Relaxed crystal structures

La2MgIr2 (C2/c), relaxed in r2SCAN:
{"group": "C2/c", "cell": {"a": 10.396, "b": 5.699, "c": 8.329, "beta": 108.69}, "sites": [["La", "8f", 0.1464, 0.1494, 0.148], ["Mg", "4e", 0, 0.6144, 0.25], ["Ir", "8f", 0.139, 0.3444, 0.5222]]}

Pr2Ir2Ga (C2/c), relaxed in r2SCAN:
{"group": "C2/c", "cell": {"a": 10.087, "b": 5.679, "c": 7.853, "beta": 103.49}, "sites": [["Pr", "8f", 0.1456, 0.1486, 0.1474], ["Ir", "8f", 0.1359, 0.3594, 0.5068], ["Ga", "4e", 0, 0.6235, 0.25]]}

Li2Ba2Tl (C2/c), relaxed in r2SCAN:
{"group": "C2/c", "cell": {"a": 11.946, "b": 7.674, "c": 8.455, "beta": 111.59}, "sites": [["Li", "8f", 0.0632, 0.1113, 0.4478], ["Ba", "8f", 0.1764, 0.4236, 0.1493], ["Tl", "4e", 0, 0.7954, 0.25]]}

Ho2Ir2Be (C2/c), relaxed in r2SCAN:
{"group": "C2/c", "cell": {"a": 10.027, "b": 5.344, "c": 7.118, "beta": 102.87}, "sites": [["Ho", "8f", 0.1462, 0.137, 0.1474], ["Ir", "8f", 0.1284, 0.3645, 0.5119], ["Be", "4e", 0, 0.5927, 0.25]]}

La2Ir2Cd (C2/c), relaxed in r2SCAN:
{"group": "C2/c", "cell": {"a": 10.348, "b": 5.669, "c": 8.55, "beta": 108.92}, "sites": [["La", "8f", 0.1446, 0.1583, 0.1469], ["Ir", "8f", 0.1431, 0.3379, 0.5253], ["Cd", "4e", 0, 0.6397, 0.25]]}
